Relaxed crystal structures

ScNbCoAl3 (P63mc), relaxed in r2SCAN:
{"group": "P6_3mc", "cell": {"a": 5.199, "c": 8.078}, "sites": [["Nb", "2b", "1/3", "2/3", 0.063], ["Sc", "2b", "1/3", "2/3", 0.4396], ["Co", "2a", 0, 0, 0.0022], ["Al", "6c", 0.8338, 0.1662, 0.2527]]}

Ti2CoAl2Si (Cmcm), relaxed in r2SCAN:
{"group": "Cmcm", "cell": {"a": 5.038, "b": 8.635, "c": 7.758}, "sites": [["Ti", "8f", 0, 0.3323, 0.0626], ["Co", "4a", 0, 0, 0], ["Si", "4c", 0, 0.8326, 0.25], ["Al", "8g", 0.2518, 0.0829, 0.25]]}

ScZrCoAl3 (P-3m1), relaxed in r2SCAN:
{"group": "P-3m1", "cell": {"a": 5.257, "c": 8.316}, "sites": [["Zr", "2d", "1/3", "2/3", 0.0604], ["Sc", "2d", "1/3", "2/3", 0.44], ["Co", "1a", 0, 0, 0], ["Co", "1b", 0, 0, 0.5], ["Al", "6i", 0.8345, 0.1655, 0.2477]]}

Ti2CoBeAl2 (Cmcm), relaxed in r2SCAN:
{"group": "Cmcm", "cell": {"a": 5.034, "b": 8.223, "c": 7.842}, "sites": [["Ti", "8f", 0, 0.326, 0.0571], ["Co", "4a", 0, 0, 0], ["Be", "4c", 0, 0.8319, 0.25], ["Al", "8g", 0.2512, 0.0771, 0.25]]}

Ti2CoAl3 (P-4m2), relaxed in r2SCAN:
{"group": "P-4m2", "cell": {"a": 3.992, "c": 11.143}, "sites": [["Co", "1a", 0, 0, 0], ["Co", "1b", 0.5, 0.5, 0], ["Ti", "2g", 0, 0.5, 0.132], ["Al", "2g", 0, 0.5, 0.8624], ["Ti", "2e", 0, 0, 0.3292], ["Al", "2f", 0.5, 0.5, 0.3108], ["Al", "2g", 0, 0.5, 0.4993]]}
